Relaxed surfaces of C5Zr2Al4 (R-3m)

Miller indices refer to the conventional cell with roughly a = 3.3 Å, c = 41.0 Å. A slab's termination, or an adsorbate's site, needn't be the most stable one. Unless it was free, the lattice is the bulk crystal's, which may come from another functional.

A (0001) slab (4 Al, 5 C and 2 Zr atoms), relaxed in r2SCAN+D4:
11
Lattice="3.3356 0 0 -1.6678 2.8887 0 0 0 26.8069" pbc="T T F"
Al 0 0 7.592
C 0 1.926 7.792
Al 0 1.926 9.752
C 0 0 10.65
Zr 1.668 0.963 12.048
C 0 1.926 13.403
Zr 0 0 14.759
C 1.668 0.963 16.157
Al 0 1.926 17.055
C 0 1.926 19.015
Al 1.668 0.963 19.215
